Relaxed crystal structures

Co7Pd24As (Pm-3m), relaxed in r2SCAN:
{"group": "Pm-3m", "cell": {"a": 7.712}, "sites": [["Co", "1a", 0, 0, 0], ["Co", "3c", 0, 0.5, 0.5], ["Co", "3d", 0.5, 0, 0], ["Pd", "12i", 0, 0.2497, 0.2497], ["Pd", "12j", 0.5, 0.2493, 0.2493], ["As", "1b", 0.5, 0.5, 0.5]]}

ReCo7Pd24 (Pm-3m), relaxed in r2SCAN:
{"group": "Pm-3m", "cell": {"a": 7.712}, "sites": [["Re", "1a", 0, 0, 0], ["Co", "1b", 0.5, 0.5, 0.5], ["Co", "3c", 0, 0.5, 0.5], ["Co", "3d", 0.5, 0, 0], ["Pd", "12i", 0, 0.2486, 0.2486], ["Pd", "12j", 0.5, 0.2508, 0.2508]]}

MgCo7Pd24 (Pm-3m), relaxed in r2SCAN:
{"group": "Pm-3m", "cell": {"a": 7.71}, "sites": [["Mg", "1a", 0, 0, 0], ["Co", "1b", 0.5, 0.5, 0.5], ["Co", "3c", 0, 0.5, 0.5], ["Co", "3d", 0.5, 0, 0], ["Pd", "12i", 0, 0.2522, 0.2522], ["Pd", "12j", 0.5, 0.2503, 0.2503]]}

SrCo7Pd24 (Pm-3m), relaxed in r2SCAN:
{"group": "Pm-3m", "cell": {"a": 7.791}, "sites": [["Sr", "1a", 0, 0, 0], ["Co", "1b", 0.5, 0.5, 0.5], ["Co", "3c", 0, 0.5, 0.5], ["Co", "3d", 0.5, 0, 0], ["Pd", "12i", 0, 0.2612, 0.2612], ["Pd", "12j", 0.5, 0.2528, 0.2528]]}

Co7Pd24Pb (Pm-3m), relaxed in r2SCAN:
{"group": "Pm-3m", "cell": {"a": 7.753}, "sites": [["Co", "1a", 0, 0, 0], ["Co", "3c", 0, 0.5, 0.5], ["Co", "3d", 0.5, 0, 0], ["Pd", "12i", 0, 0.2482, 0.2482], ["Pd", "12j", 0.5, 0.2436, 0.2436], ["Pb", "1b", 0.5, 0.5, 0.5]]}

ZrCo7Pd24 (Pm-3m), relaxed in r2SCAN:
{"group": "Pm-3m", "cell": {"a": 7.744}, "sites": [["Zr", "1a", 0, 0, 0], ["Co", "1b", 0.5, 0.5, 0.5], ["Co", "3c", 0, 0.5, 0.5], ["Co", "3d", 0.5, 0, 0], ["Pd", "12i", 0, 0.2529, 0.2529], ["Pd", "12j", 0.5, 0.2509, 0.2509]]}

MnCo7Pd24 (Pm-3m), relaxed in r2SCAN:
{"group": "Pm-3m", "cell": {"a": 7.706}, "sites": [["Mn", "1a", 0, 0, 0], ["Co", "1b", 0.5, 0.5, 0.5], ["Co", "3c", 0, 0.5, 0.5], ["Co", "3d", 0.5, 0, 0], ["Pd", "12i", 0, 0.2511, 0.2511], ["Pd", "12j", 0.5, 0.25, 0.25]]}

Co7RhPd24 (Pm-3m), relaxed in r2SCAN:
{"group": "Pm-3m", "cell": {"a": 7.71}, "sites": [["Co", "1a", 0, 0, 0], ["Co", "3c", 0, 0.5, 0.5], ["Co", "3d", 0.5, 0, 0], ["Rh", "1b", 0.5, 0.5, 0.5], ["Pd", "12i", 0, 0.2493, 0.2493], ["Pd", "12j", 0.5, 0.2486, 0.2486]]}

Co7IrPd24 (Pm-3m), relaxed in r2SCAN:
{"group": "Pm-3m", "cell": {"a": 7.711}, "sites": [["Co", "1a", 0, 0, 0], ["Co", "3c", 0, 0.5, 0.5], ["Co", "3d", 0.5, 0, 0], ["Ir", "1b", 0.5, 0.5, 0.5], ["Pd", "12i", 0, 0.2492, 0.2492], ["Pd", "12j", 0.5, 0.2493, 0.2493]]}
